Relaxed point defects in Y3CaInZnSe8 (Pmc21)

Each is one defect in a periodic cell, named by the atoms that it adds and removes. Nearby atoms may have rearranged, and its site needn't be the most stable one. Unless it was free, the lattice is the bulk crystal's, which may come from another functional.

One Se vacancy (Ca4In4Se31Y12Zn4, charge +2), relaxed in r2SCAN+rVV10:
55
Lattice="8.2815 -6.7008 0 8.2815 6.7008 0 0 0 14.1677" pbc="T T T"
Y 14.445 -1.573 0.002
In 7.434 1.371 0.892
Se 12.382 3.244 1.048
Se 4.155 3.327 1.036
Se 8.382 -3.036 1.325
Se 8.3 3.644 1.305
In 8.337 -5.592 1.396
Se 2.052 -0.137 2.446
Se 6.127 -0.132 2.42
Se 14.513 -0.008 2.443
Y 4.044 1.699 3.442
Y 12.706 1.923 3.54
Ca 8.212 -1.764 3.921
Ca 8.255 4.945 3.927
Se 10.469 -3.335 4.737
Se 6.064 3.231 4.69
Se 10.518 3.253 4.697
Se 6.129 -3.277 4.978
Se 12.446 0.124 5.739
Zn 12.474 -2.319 5.793
Se 4.096 0.126 5.83
Zn 4.032 -2.285 5.933
Se 8.282 0.084 6.047
Se 8.264 -6.595 6.092
Y 10.416 1.657 7.045
Y 10.389 -4.97 7.082
Y 6.142 1.678 7.062
Y 14.414 1.632 7.206
Se 12.441 -3.283 8.095
Se 12.367 3.358 8.178
Se 8.292 3.08 8.288
Se 8.264 -3.6 8.368
In 8.3 -1.08 8.405
In 8.372 5.589 8.403
Se 10.39 0.033 9.471
Se 14.576 0.01 9.545
Se 2.114 0.079 9.481
Se 6.244 0.076 9.489
Y 12.51 -1.716 10.434
Y 4.174 -1.69 10.482
Ca 8.295 -5.002 10.899
Ca 8.338 1.731 10.865
Se 10.597 -3.433 11.684
Se 6.081 -3.357 11.817
Se 10.479 3.448 11.827
Se 6.175 3.42 11.903
Se 4.235 -0.136 12.945
Se 12.341 -0.133 12.916
Zn 4.249 2.286 12.899
Zn 12.384 2.309 12.871
Se 8.317 -0.093 13.177
Se 0.029 0.002 13.199
Y 10.413 -1.916 13.882
Y 6.162 -1.847 14.139
Y 2.149 -1.654 14.124

One Se vacancy (Ca4In4Se31Y12Zn4, charge -2), relaxed in r2SCAN+rVV10:
55
Lattice="8.2815 -6.7008 0 8.2815 6.7008 0 0 0 14.1677" pbc="T T T"
Y 14.472 -1.654 0.012
Y 6.263 -1.505 0.044
Y 2.066 -1.597 0.055
Se 4.202 -3.375 1.013
Se 12.35 -3.403 0.96
Se 8.403 -2.862 1.185
Se 8.276 3.507 1.152
In 9.02 0.95 1.666
In 8.197 -5.449 2.194
Se 13.892 -0.391 2.424
Se 6.418 0.096 2.39
Se 2.401 -0.34 2.501
Y 4.195 1.592 3.291
Y 12.366 1.677 3.32
Ca 8.212 4.987 3.636
Ca 8.141 -1.792 3.795
Se 10.481 -3.404 4.646
Se 5.976 -3.448 4.703
Se 10.367 3.236 4.727
Se 6.097 3.261 4.749
Zn 12.427 -2.35 5.747
Zn 4.015 -2.342 5.78
Se 4.119 0.093 5.845
Se 12.347 0.097 5.812
Se 8.237 -6.634 5.985
Se 8.25 0.019 6.055
Y 10.366 -4.991 6.983
Y 6.122 1.675 7.045
Y 14.383 1.659 7.043
Y 10.367 1.673 7.053
Se 4.103 -3.318 8.108
Se 12.374 -3.315 8.082
Se 8.25 3.092 8.329
In 8.311 5.619 8.332
Se 8.237 -3.655 8.368
In 8.262 -1.12 8.423
Se 2.062 0.072 9.437
Se 14.516 0.053 9.447
Se 6.224 0.084 9.484
Se 10.332 0.052 9.459
Y 12.458 -1.7 10.447
Y 4.158 -1.702 10.527
Ca 8.315 1.772 10.951
Ca 8.247 -5.089 11.069
Se 10.492 -3.316 11.677
Se 6.142 -3.213 11.83
Se 6.084 3.443 11.779
Se 10.514 3.45 11.832
Se 12.451 -0.078 12.812
Se 4.143 -0.084 12.868
Zn 4.15 2.334 12.864
Zn 12.489 2.376 12.902
Se 8.369 0.083 13.201
Se 8.253 -6.531 13.57
Y 10.4 -1.702 13.919

One Se vacancy (Ca4In4Se31Y12Zn4, charge +1, atomic moments summing to 0.7 μB), relaxed in r2SCAN+rVV10:
55
Lattice="8.2815 -6.7008 0 8.2815 6.7008 0 0 0 14.1677" pbc="T T T"
Y 6.194 -1.775 0.003
Y 6.231 5.028 0.045
Y 10.408 4.975 0.029
In 6.865 1.569 0.509
Se 12.432 3.222 1.045
Se 12.377 -3.349 1.067
Se 8.389 -3.051 1.31
Se 8.364 3.56 1.335
In 8.339 -5.601 1.379
Se 6.138 -0.134 2.435
Se 14.511 -0.014 2.434
Se 2.059 -0.111 2.459
Y 4.111 1.652 3.441
Y 12.721 1.944 3.532
Ca 8.196 -1.704 3.866
Ca 8.265 4.937 3.865
Se 10.468 -3.34 4.718
Se 6.063 3.266 4.726
Se 10.548 3.282 4.716
Se 6.168 -3.286 4.984
Se 12.443 0.144 5.736
Zn 12.439 -2.303 5.786
Se 4.111 0.121 5.868
Zn 4.079 -2.296 5.958
Se 8.272 -6.616 6.087
Se 8.285 0.098 6.055
Y 10.423 1.679 7.048
Y 10.391 -4.958 7.06
Y 6.145 1.703 7.082
Y 14.425 1.622 7.201
Se 12.425 -3.269 8.101
Se 12.392 3.349 8.204
Se 8.304 3.077 8.339
Se 8.269 -3.606 8.374
In 8.298 -1.082 8.402
In 8.392 5.591 8.409
Se 10.401 0.029 9.449
Se 14.589 0.013 9.542
Se 2.124 0.091 9.48
Se 6.241 0.068 9.486
Y 4.169 -1.696 10.525
Y 12.512 -1.703 10.452
Ca 8.296 -4.994 10.924
Ca 8.359 1.671 10.915
Se 10.607 -3.429 11.69
Se 6.091 -3.341 11.836
Se 6.167 3.415 11.849
Se 10.497 3.416 11.845
Se 12.426 -0.162 12.93
Zn 4.242 2.288 12.917
Zn 12.42 2.28 12.877
Se 4.18 -0.142 12.954
Se 8.345 -0.14 13.176
Se 8.323 6.665 13.197
Y 10.399 -1.858 13.87

One Ca vacancy (Ca3In4Se32Y12Zn4, charge -2), relaxed in r2SCAN+rVV10:
55
Lattice="8.2815 -6.7008 0 8.2815 6.7008 0 0 0 14.1677" pbc="T T T"
Y 2.136 -1.679 -0.001
Y 6.196 -1.671 0.058
Y 10.372 -1.67 0.056
Se 4.141 3.332 1.05
Se 12.425 3.331 1.051
Se 8.283 3.577 1.225
In 8.283 -5.506 1.286
Se 8.284 -3.006 1.428
In 8.284 1.018 1.485
Se 2.045 -0.028 2.373
Se 6.115 -0.013 2.371
Se 10.45 -0.017 2.372
Se 14.518 -0.025 2.37
Y 4.119 1.74 3.446
Y 12.444 1.739 3.446
Ca 8.28 4.989 3.783
Se 6.09 -3.363 4.736
Se 10.472 -3.362 4.736
Se 6.116 3.298 4.754
Se 10.447 3.298 4.755
Zn 4.157 -2.364 5.816
Zn 12.404 -2.365 5.821
Se 4.126 0.091 5.831
Se 12.439 0.089 5.832
Se 8.281 0 5.961
Se 8.281 -6.62 6.051
Y 6.144 -4.951 7.002
Y 10.42 -4.953 7
Y 6.21 1.617 7.021
Y 10.354 1.616 7.021
Se 4.192 3.355 8.146
Se 12.372 3.357 8.145
In 8.282 -1.072 8.304
Se 8.283 3.093 8.339
Se 8.283 -3.602 8.352
In 8.283 5.627 8.39
Se 6.232 0.048 9.483
Se 10.335 0.043 9.48
Se 2.067 0.072 9.468
Se 14.5 0.075 9.471
Y 4.144 -1.706 10.487
Y 12.424 -1.706 10.487
Ca 8.285 -4.955 10.911
Ca 8.285 1.719 10.921
Se 6.086 3.413 11.831
Se 10.483 3.412 11.831
Se 6.083 -3.284 11.851
Se 10.486 -3.284 11.85
Se 4.147 -0.111 12.888
Se 12.42 -0.11 12.887
Zn 4.144 2.326 12.929
Zn 12.426 2.326 12.929
Se 8.285 6.632 13.141
Se 8.283 -0.039 13.194
Y 14.432 -1.678 14.166

One Ca vacancy (Ca3In4Se32Y12Zn4, charge -1, atomic moments summing to 0.7 μB), relaxed in r2SCAN+rVV10:
55
Lattice="8.2815 -6.7008 0 8.2815 6.7008 0 0 0 14.1677" pbc="T T T"
Y 6.198 -1.705 0.019
Y 10.369 -1.703 0.021
Se 4.151 3.326 1.054
Se 12.415 3.326 1.054
Se 8.282 3.565 1.242
In 8.283 -5.502 1.296
Se 8.282 -2.992 1.438
In 8.286 1.009 1.495
Se 10.453 -0.054 2.396
Se 2.043 -0.024 2.382
Se 6.112 -0.05 2.391
Se 14.522 -0.022 2.38
Y 4.115 1.737 3.428
Y 12.45 1.739 3.43
Ca 8.281 4.989 3.799
Se 6.09 -3.345 4.729
Se 10.477 -3.348 4.729
Se 6.105 3.29 4.741
Se 10.458 3.29 4.742
Zn 4.149 -2.357 5.817
Zn 12.414 -2.357 5.818
Se 4.107 0.104 5.825
Se 12.459 0.103 5.825
Se 8.281 -6.598 6.046
Se 8.281 -0.006 5.953
Y 6.15 -4.951 7.037
Y 10.413 -4.955 7.039
Y 6.213 1.617 7.023
Y 10.352 1.616 7.023
Se 4.195 3.37 8.134
Se 12.369 3.371 8.134
In 8.281 -1.063 8.309
Se 8.283 3.092 8.329
Se 8.283 -3.592 8.355
In 8.282 5.623 8.377
Se 2.061 0.073 9.466
Se 6.23 0.055 9.48
Se 10.335 0.051 9.477
Se 14.505 0.076 9.469
Y 4.143 -1.7 10.486
Y 12.424 -1.699 10.486
Ca 8.284 -4.959 10.909
Ca 8.285 1.725 10.92
Se 6.072 -3.298 11.838
Se 10.495 -3.298 11.839
Se 6.088 3.421 11.831
Se 10.479 3.421 11.832
Se 4.155 -0.114 12.902
Se 12.412 -0.113 12.902
Zn 4.154 2.324 12.923
Zn 12.413 2.324 12.923
Se 8.285 -0.034 13.214
Se 8.285 6.644 13.153
Y 2.129 -1.675 14.163
Y 14.437 -1.674 14.162

One Y vacancy (Ca4In4Se32Y11Zn4, charge -3), relaxed in r2SCAN+rVV10:
55
Lattice="8.2815 -6.7008 0 8.2815 6.7008 0 0 0 14.1677" pbc="T T T"
Se 4.14 -3.332 1.124
Se 4.142 3.336 1.079
In 8.259 -5.606 1.295
Se 8.282 -3.08 1.283
In 8.302 1.096 1.295
Se 8.279 3.621 1.282
Se 10.322 -0.076 2.413
Se 14.518 -0.073 2.411
Se 2.054 -0.046 2.397
Se 6.223 -0.044 2.392
Y 4.139 1.729 3.384
Y 12.42 1.663 3.431
Ca 8.257 -1.735 3.843
Ca 8.299 4.965 3.843
Se 10.478 -3.401 4.713
Se 6.08 3.299 4.714
Se 6.075 -3.438 4.772
Se 10.484 3.264 4.772
Zn 4.138 -2.34 5.837
Se 4.139 0.102 5.786
Se 12.421 0.087 5.823
Zn 12.419 -2.373 5.89
Se 8.321 -6.586 6.031
Se 8.237 0.115 6.03
Y 2.189 1.755 7.093
Y 6.088 1.755 7.093
Y 10.397 1.615 7.155
Y 14.443 1.615 7.156
Se 4.139 -3.32 8.143
Se 12.42 -3.29 8.151
Se 8.28 -3.556 8.286
Se 8.279 3.145 8.286
In 8.323 -1.023 8.407
In 8.235 5.678 8.409
Se 2.104 0.041 9.442
Se 6.175 0.044 9.445
Se 10.337 0.062 9.504
Se 14.507 0.067 9.507
Y 4.14 -1.717 10.525
Ca 8.291 -4.969 10.86
Ca 8.272 1.73 10.859
Se 10.399 -3.408 11.921
Se 6.07 -3.312 11.867
Se 6.165 3.294 11.916
Se 10.493 3.389 11.868
Zn 4.142 2.379 12.838
Se 4.141 -0.124 12.926
Se 12.421 -0.091 12.951
Zn 12.423 2.274 13.01
Se 8.281 -0.077 13.137
Se 8.285 6.624 13.137
Y 10.447 -1.714 14.033
Y 14.398 -1.712 14.029
Y 2.12 -1.685 14.152
Y 6.161 -1.686 14.152

One Y vacancy (Ca4In4Se32Y11Zn4, charge -2, atomic moments summing to 0.6 μB), relaxed in r2SCAN+rVV10:
55
Lattice="8.2815 -6.7008 0 8.2815 6.7008 0 0 0 14.1677" pbc="T T T"
Se 4.14 3.316 1.045
Se 12.42 3.332 1.079
In 8.274 -5.605 1.316
Se 8.274 -3.078 1.272
In 8.286 1.096 1.313
Se 8.286 3.623 1.273
Se 2.063 -0.061 2.391
Se 6.214 -0.058 2.387
Se 10.314 -0.069 2.425
Se 14.526 -0.067 2.424
Y 4.139 1.718 3.403
Y 12.42 1.679 3.441
Ca 8.255 -1.743 3.853
Ca 8.302 4.957 3.854
Se 10.481 -3.403 4.712
Se 6.077 3.297 4.712
Se 6.074 -3.44 4.775
Se 10.486 3.262 4.777
Zn 4.139 -2.338 5.842
Se 4.139 0.102 5.797
Se 12.421 0.085 5.817
Zn 12.419 -2.372 5.889
Se 8.325 -6.592 6.034
Se 8.233 0.111 6.032
Y 10.397 1.604 7.148
Y 14.445 1.605 7.147
Y 2.185 1.757 7.092
Y 6.092 1.758 7.092
Se 4.139 -3.335 8.143
Se 12.42 -3.29 8.156
Se 8.271 -3.558 8.291
Se 8.289 3.142 8.291
In 8.304 -1.025 8.4
In 8.253 5.676 8.403
Se 10.339 0.028 9.509
Se 14.504 0.036 9.512
Se 2.101 0.06 9.458
Se 6.177 0.062 9.459
Y 4.139 -1.708 10.488
Ca 8.259 -4.986 10.84
Ca 8.306 1.711 10.839
Se 6.067 -3.304 11.849
Se 10.494 3.396 11.85
Se 10.398 -3.371 11.915
Se 6.172 3.326 11.919
Zn 4.142 2.38 12.815
Se 4.14 -0.105 12.903
Se 12.422 -0.109 12.984
Zn 12.422 2.284 12.952
Se 8.273 -0.063 13.14
Se 8.291 6.641 13.141
Y 2.125 -1.684 14.146
Y 6.155 -1.685 14.146
Y 10.434 -1.684 14.105
Y 14.411 -1.681 14.104

One Zn vacancy (Ca4In4Se32Y12Zn3, charge -1, atomic moments summing to 0.6 μB), relaxed in r2SCAN+rVV10:
55
Lattice="8.2815 -6.7008 0 8.2815 6.7008 0 0 0 14.1677" pbc="T T T"
Y 10.458 -1.736 0.027
Y 14.384 -1.738 0.026
Se 4.137 3.328 1.082
Se 12.421 3.299 1.072
Se 8.256 -3.106 1.23
Se 8.303 3.595 1.232
In 8.297 -5.63 1.31
In 8.259 1.071 1.311
Se 2.059 -0.081 2.416
Se 6.215 -0.08 2.416
Se 10.32 -0.062 2.42
Se 14.518 -0.062 2.418
Y 4.137 1.751 3.34
Y 12.419 1.679 3.406
Ca 8.277 -1.756 3.815
Ca 8.282 4.945 3.816
Se 6.072 -3.416 4.75
Se 10.474 -3.414 4.763
Se 6.086 3.285 4.759
Se 10.488 3.286 4.754
Zn 4.14 -2.328 5.847
Zn 12.421 -2.346 5.839
Se 4.14 0.106 5.796
Se 12.423 0.097 5.839
Se 8.275 -6.635 6.063
Se 8.286 0.066 6.062
Y 2.141 1.668 7.066
Y 6.14 1.669 7.064
Y 10.413 1.693 7.078
Y 14.432 1.695 7.076
Se 12.423 -3.321 8.143
Se 4.142 -3.311 8.153
Se 8.296 -3.608 8.338
Se 8.268 3.093 8.337
In 8.28 -1.082 8.414
In 8.279 5.618 8.415
Se 2.075 0.046 9.478
Se 6.206 0.051 9.481
Se 10.323 0.093 9.493
Se 14.522 0.1 9.495
Y 12.426 -1.656 10.502
Y 4.141 -1.705 10.599
Ca 8.346 -4.964 10.938
Ca 8.22 1.74 10.938
Se 6.102 -3.338 11.832
Se 10.506 -3.207 11.771
Se 10.465 3.361 11.832
Se 6.06 3.497 11.771
Se 4.14 -0.114 12.907
Se 12.422 -0.097 12.934
Zn 12.425 2.326 12.929
Se 8.313 -0.11 13.146
Se 8.249 6.588 13.144
Y 2.178 -1.661 14.114
Y 6.101 -1.66 14.115

One In vacancy (Ca4In3Se32Y12Zn4, charge -3), relaxed in r2SCAN+rVV10:
55
Lattice="8.2815 -6.7008 0 8.2815 6.7008 0 0 0 14.1677" pbc="T T T"
Y 6.249 -1.819 0.072
Y 10.311 -1.82 0.071
Y 2.078 -1.467 0.06
Y 14.483 -1.469 0.058
Se 4.201 3.323 1.038
Se 12.358 3.323 1.038
Se 8.279 -3.265 1.198
Se 8.28 3.613 1.204
In 8.279 1.094 1.301
Se 2.145 -0.076 2.445
Se 6.231 -0.058 2.404
Se 10.328 -0.06 2.404
Se 14.412 -0.079 2.443
Y 4.048 1.63 3.329
Y 12.512 1.629 3.328
Ca 8.281 -1.833 3.668
Ca 8.28 5.114 3.684
Se 6.104 3.277 4.725
Se 10.457 3.278 4.728
Se 6.056 -3.375 4.781
Se 10.505 -3.373 4.784
Zn 4.079 -2.328 5.819
Zn 12.482 -2.328 5.819
Se 4.132 0.114 5.858
Se 12.431 0.114 5.858
Se 8.28 0.017 6.027
Se 8.281 -6.612 6.073
Y 6.162 1.689 7.015
Y 10.4 1.688 7.015
Y 2.135 1.714 7.07
Y 14.427 1.714 7.069
Se 4.112 -3.314 8.147
Se 12.451 -3.314 8.147
Se 8.282 3.095 8.335
Se 8.281 -3.613 8.391
In 8.28 -1.08 8.403
In 8.281 5.626 8.411
Se 2.077 0.062 9.467
Se 6.223 0.076 9.476
Se 10.34 0.072 9.473
Se 14.487 0.065 9.47
Y 4.134 -1.706 10.562
Y 12.429 -1.706 10.562
Ca 8.282 -5.03 11.016
Ca 8.283 1.784 10.954
Se 6.067 -3.311 11.807
Se 10.497 -3.312 11.807
Se 6.085 3.452 11.863
Se 10.479 3.453 11.863
Se 4.238 -0.108 12.911
Se 12.324 -0.108 12.912
Zn 4.166 2.328 12.934
Zn 12.4 2.329 12.933
Se 8.281 -0.087 13.13
Se 8.28 6.627 13.144

One In vacancy (Ca4In3Se32Y12Zn4, charge -2, atomic moments summing to 0.6 μB), relaxed in r2SCAN+rVV10:
55
Lattice="8.2815 -6.7008 0 8.2815 6.7008 0 0 0 14.1677" pbc="T T T"
Y 2.108 -1.544 0.031
Y 14.451 -1.543 0.034
Y 6.263 -1.811 0.064
Y 10.298 -1.81 0.064
Se 4.183 3.315 1.048
Se 12.376 3.316 1.048
Se 8.28 -3.279 1.198
Se 8.279 3.608 1.202
In 8.278 1.087 1.306
Se 2.144 -0.077 2.397
Se 6.226 -0.061 2.405
Se 10.331 -0.062 2.406
Se 14.414 -0.074 2.397
Y 12.47 1.662 3.35
Y 4.09 1.664 3.35
Ca 8.28 -1.837 3.674
Ca 8.278 5.087 3.703
Se 6.098 3.304 4.714
Se 10.463 3.306 4.715
Se 6.058 -3.39 4.778
Se 10.503 -3.388 4.781
Zn 4.096 -2.325 5.827
Zn 12.466 -2.325 5.827
Se 4.129 0.117 5.84
Se 12.433 0.117 5.842
Se 8.28 0.03 6.012
Se 8.28 -6.61 6.066
Y 6.165 1.692 7.015
Y 10.397 1.692 7.015
Y 2.132 1.712 7.083
Y 14.429 1.714 7.082
Se 4.11 -3.312 8.143
Se 12.453 -3.312 8.143
Se 8.281 3.096 8.324
Se 8.282 -3.616 8.404
In 8.279 -1.085 8.379
In 8.28 5.625 8.401
Se 2.059 0.063 9.492
Se 6.225 0.078 9.462
Se 10.338 0.073 9.458
Se 14.505 0.067 9.496
Y 4.144 -1.695 10.543
Y 12.419 -1.696 10.543
Ca 8.283 1.771 10.935
Ca 8.284 -5.01 11.039
Se 6.051 -3.319 11.814
Se 10.515 -3.321 11.816
Se 6.095 3.459 11.849
Se 10.47 3.457 11.848
Se 4.23 -0.116 12.914
Se 12.332 -0.115 12.914
Zn 4.182 2.319 12.931
Zn 12.387 2.32 12.93
Se 8.281 -0.08 13.128
Se 8.281 -6.685 13.321

One interstitial Se atom (Ca4In4Se33Y12Zn4, charge -2), loosely relaxed in r2SCAN+rVV10:
57
Lattice="8.2815 -6.7008 0 8.2815 6.7008 0 0 0 14.1677" pbc="T T T"
Y 10.589 -1.618 0.376
Y 14.263 -1.617 0.376
Se 4.141 2.848 0.567
Se 12.426 3.295 1.105
In 8.649 -5.496 1.235
In 7.923 1.205 1.235
Se 8.318 -2.998 1.285
Se 8.252 3.705 1.284
Se 2.303 -0.027 2.382
Se 5.982 -0.021 2.378
Se 9.889 0.25 2.509
Se 14.962 0.251 2.505
Se 12.429 -1.538 2.577
Y 12.425 1.301 3.338
Y 4.14 2.193 3.288
Ca 8.115 -1.682 3.846
Ca 8.446 5.014 3.85
Se 6.021 -3.486 4.695
Se 10.545 3.216 4.692
Se 10.38 -3.347 4.913
Se 6.183 3.351 4.917
Zn 4.141 -2.281 5.718
Se 4.143 0.177 5.734
Zn 12.421 -2.36 5.944
Se 12.422 0.072 5.965
Se 8.285 -6.648 6.125
Se 8.277 0.054 6.125
Y 6.163 -4.981 7.054
Y 2.153 1.638 7.109
Y 6.13 1.638 7.114
Y 10.402 1.721 7.052
Se 4.142 -3.271 8.068
Se 4.14 3.327 8.249
Se 8.293 -3.62 8.377
Se 8.274 3.081 8.377
In 8.331 -1.096 8.472
In 8.236 5.606 8.473
Se 2.065 0.006 9.519
Se 6.223 0.008 9.524
Se 10.366 0.115 9.507
Se 14.485 0.117 9.513
Y 4.144 -1.828 10.487
Y 12.424 -1.664 10.596
Ca 8.343 -4.974 10.973
Ca 8.229 1.727 10.974
Se 10.428 -3.171 11.848
Se 6.14 3.527 11.846
Se 6.098 -3.342 11.853
Se 10.473 3.357 11.852
Zn 4.144 2.211 12.431
Se 4.144 -0.218 12.777
Se 12.426 -0.075 12.978
Zn 12.426 2.341 12.998
Se 8.331 -0.099 13.181
Se 8.243 6.601 13.182
Y 2.132 -1.685 14.15
Y 6.157 -1.684 14.151

One interstitial Se atom (Ca4In4Se33Y12Zn4, charge -1, atomic moments summing to 0.7 μB), relaxed in r2SCAN+rVV10:
57
Lattice="8.2815 -6.7008 0 8.2815 6.7008 0 0 0 14.1677" pbc="T T T"
Y 10.544 -1.685 0.254
Y 14.305 -1.687 0.254
Se 4.129 2.764 0.601
Se 4.143 -3.345 1.094
In 8.535 -5.526 1.287
Se 8.308 -3.016 1.301
In 8.035 1.175 1.286
Se 8.261 3.684 1.299
Se 12.43 -1.893 2.375
Se 2.208 -0.054 2.425
Se 6.074 -0.047 2.419
Se 10.067 0.204 2.476
Se 14.78 0.204 2.47
Y 12.424 1.581 3.382
Y 4.14 1.996 3.369
Ca 8.215 -1.678 3.862
Ca 8.346 5.019 3.864
Se 6.051 -3.411 4.736
Se 10.517 3.292 4.734
Se 10.401 -3.374 4.906
Se 6.161 3.325 4.908
Zn 4.142 -2.269 5.789
Se 4.143 0.175 5.791
Zn 12.422 -2.347 5.923
Se 12.425 0.099 5.868
Se 8.295 -6.627 6.124
Se 8.27 0.074 6.125
Y 6.164 -4.986 7.059
Y 2.146 1.665 7.142
Y 6.139 1.665 7.144
Y 10.403 1.716 7.056
Se 4.143 -3.29 8.102
Se 12.423 -3.324 8.233
Se 8.278 -3.606 8.385
Se 8.291 3.095 8.385
In 8.317 -1.086 8.466
In 8.254 5.616 8.466
Se 2.061 0.028 9.546
Se 10.361 0.123 9.5
Se 14.493 0.125 9.506
Se 6.23 0.031 9.55
Y 4.146 -1.79 10.492
Y 12.425 -1.615 10.559
Ca 8.31 -4.964 10.973
Ca 8.264 1.738 10.974
Se 10.435 -3.173 11.813
Se 6.134 3.526 11.815
Se 6.088 -3.319 11.871
Se 10.484 3.383 11.868
Zn 4.145 2.231 12.327
Se 4.144 -0.164 12.817
Se 12.425 -0.084 12.982
Zn 12.426 2.342 12.999
Se 8.343 -0.088 13.191
Se 8.227 6.613 13.191
Y 2.112 -1.66 14.155
Y 6.175 -1.661 14.157

One interstitial Y atom (Ca4In4Se32Y13Zn4, charge +3), relaxed in r2SCAN+rVV10:
57
Lattice="8.2815 -6.7008 0 8.2815 6.7008 0 0 0 14.1677" pbc="T T T"
Se 12.4 3.327 0.962
Se 4.117 3.301 1.103
In 8.335 -5.588 1.212
In 8.169 1.113 1.204
Se 8.265 -3.087 1.271
Se 8.243 3.615 1.269
Se 1.967 -0.137 2.395
Se 6.25 -0.134 2.378
Se 10.351 0 2.351
Se 14.427 0.005 2.351
Y 12.39 -1.671 3.322
Y 4.112 1.383 3.382
Y 12.383 1.992 3.365
Ca 8.232 -1.768 3.86
Ca 8.247 4.933 3.858
Se 10.567 -3.378 4.716
Se 5.918 3.322 4.729
Se 6.053 -3.386 4.783
Se 10.422 3.31 4.779
Se 12.376 0.056 5.716
Se 4.096 0.056 5.846
Zn 4.094 -2.369 5.905
Se 8.221 -6.631 6.032
Se 8.236 0.069 6.038
Zn 12.374 -2.359 6.239
Y 2.064 1.602 7.09
Y 6.117 1.603 7.107
Y 10.339 1.674 7.078
Y 14.409 1.678 7.084
Se 12.372 3.319 8.156
Se 8.26 -3.608 8.265
Se 8.213 3.095 8.269
Se 4.086 3.22 8.303
In 8.235 -1.096 8.398
In 8.241 5.609 8.392
Se 10.314 0.043 9.448
Se 2.017 0.047 9.476
Se 6.189 0.056 9.494
Se 14.455 0.053 9.458
Y 4.103 -1.706 10.462
Y 12.389 -1.646 10.502
Ca 8.24 -4.952 10.85
Ca 8.271 1.75 10.852
Se 6.048 -3.31 11.769
Se 10.463 -3.321 11.807
Se 6.058 3.397 11.799
Se 10.443 3.401 11.781
Zn 4.13 2.273 12.737
Zn 12.386 2.313 12.816
Se 4.117 -0.116 12.907
Se 12.392 -0.114 12.917
Se 8.259 -0.072 13.089
Se 8.258 6.632 13.094
Y 10.34 -1.698 14.04
Y 14.45 -1.691 14.04
Y 6.143 -1.73 14.061
Y 10.374 4.981 14.078

One interstitial Y atom (Ca4In4Se32Y13Zn4, charge +2, atomic moments summing to 0.6 μB), relaxed in r2SCAN+rVV10:
57
Lattice="8.2815 -6.7008 0 8.2815 6.7008 0 0 0 14.1677" pbc="T T T"
Se 12.392 3.315 0.986
Se 4.11 3.289 1.06
In 8.351 -5.606 1.203
In 8.147 1.09 1.195
Se 8.263 -3.093 1.263
Se 8.236 3.602 1.261
Se 14.461 -0.006 2.347
Se 2.002 -0.119 2.397
Se 6.207 -0.118 2.386
Se 10.319 0.002 2.351
Y 12.385 -1.684 3.312
Y 4.109 1.514 3.384
Y 12.387 1.882 3.381
Ca 8.219 -1.753 3.835
Ca 8.264 4.943 3.835
Se 6.052 -3.396 4.775
Se 10.527 -3.352 4.765
Se 5.96 3.347 4.77
Se 10.436 3.304 4.769
Se 4.098 0.062 5.824
Se 12.383 0.059 5.759
Zn 4.101 -2.361 5.889
Se 8.224 -6.637 6.034
Se 8.245 0.063 6.037
Zn 12.381 -2.354 6.233
Y 2.075 1.607 7.07
Y 6.116 1.607 7.078
Y 10.35 1.676 7.064
Y 14.407 1.677 7.073
Se 12.377 3.322 8.153
Se 8.259 -3.616 8.274
Se 8.221 3.087 8.273
Se 4.094 3.217 8.303
In 8.24 -1.102 8.393
In 8.243 5.602 8.389
Se 10.318 0.04 9.444
Se 2.018 0.045 9.471
Se 14.455 0.046 9.456
Se 6.191 0.051 9.481
Y 4.105 -1.709 10.464
Y 12.388 -1.657 10.513
Ca 8.236 -4.956 10.854
Ca 8.269 1.746 10.852
Se 6.047 -3.303 11.783
Se 10.448 -3.31 11.806
Se 6.064 3.401 11.797
Se 10.443 3.406 11.787
Zn 4.124 2.278 12.716
Zn 12.384 2.322 12.84
Se 4.11 -0.118 12.899
Se 12.39 -0.106 12.912
Se 8.249 -0.091 13.067
Se 8.253 6.615 13.076
Y 6.133 -1.722 14.091
Y 10.352 -1.689 14.076
Y 14.43 -1.69 14.077
Y 10.369 4.984 14.1

One interstitial Zn atom (Ca4In4Se32Y12Zn5, charge +1, atomic moments summing to 0.6 μB), relaxed in r2SCAN+rVV10:
57
Lattice="8.2815 -6.7008 0 8.2815 6.7008 0 0 0 14.1677" pbc="T T T"
Y 10.36 -1.64 0.012
Zn 4.146 0.758 0.885
Se 4.178 -3.38 1.026
Se 4.133 3.231 1.086
Se 8.28 -2.984 1.269
In 8.296 1.08 1.264
Se 8.28 3.598 1.283
In 8.262 -5.598 1.475
Se 2.34 -0.114 2.337
Se 6.09 0.037 2.293
Se 14.407 -0.226 2.441
Se 10.297 -0.046 2.445
Y 12.457 1.665 3.369
Y 4.11 1.809 3.717
Ca 8.273 -1.736 3.848
Ca 8.262 4.933 3.862
Se 6.084 -3.412 4.712
Se 10.495 3.279 4.695
Se 10.434 -3.354 4.883
Se 6.1 3.32 4.874
Zn 4.135 -2.344 5.769
Se 12.428 0.116 5.808
Zn 12.42 -2.289 5.933
Se 4.135 0.096 5.937
Se 8.334 -6.62 6.064
Se 8.223 0.067 6.08
Y 10.394 1.666 7.009
Y 14.457 1.671 7.032
Y 2.123 1.688 7.192
Y 6.146 1.68 7.183
Se 12.42 3.35 8.072
Se 12.419 -3.304 8.21
Se 8.312 3.1 8.321
Se 8.251 -3.623 8.388
In 8.289 -1.103 8.422
In 8.273 5.614 8.409
Se 2.064 0.022 9.541
Se 6.229 0.037 9.546
Se 10.343 0.086 9.456
Se 14.498 0.076 9.468
Y 4.155 -1.81 10.371
Y 12.407 -1.629 10.507
Ca 8.295 1.766 10.881
Ca 8.283 -5.024 10.956
Se 6.093 -3.315 11.771
Se 10.422 -3.224 11.823
Se 6.089 3.444 11.808
Se 10.537 3.357 11.791
Zn 4.109 2.414 12.695
Se 4.146 -0.092 12.82
Zn 12.473 2.308 12.921
Se 12.422 -0.118 12.951
Se 8.279 -0.034 13.087
Se 8.311 6.618 13.223
Y 6.243 -1.768 14.079
Y 10.374 4.902 14.098
Y 14.469 -1.667 14.156
